Relaxed point defects in SmCu2Si2 (I4/mmm)

Each is one defect in a periodic cell, named by the atoms that it adds and removes. Nearby atoms may have rearranged, and its site needn't be the most stable one. Unless it was free, the lattice is the bulk crystal's, which may come from another functional.

One interstitial H atom (Cu4HSi4Sm2), relaxed in PBEsol with the lattice free:
11
Lattice="4.0318 4.021 0.0045 2.0161 -2.0162 -4.9101 -2.0155 2.0045 -4.9052" pbc="T T T"
Si 2.013 2.037 -8.694
Cu 2.021 3.982 -7.397
Si -0.01 0.007 -6.169
Sm 2.03 1.985 -5.006
H 0.003 2.303 -4.065
Si 4.035 3.92 -3.789
Cu 2.011 0.02 -2.542
Cu -0.006 1.916 -2.457
Cu 2.021 4.047 -2.547
Si 2.024 2.034 -1.282
Sm 4.018 3.998 -0.08
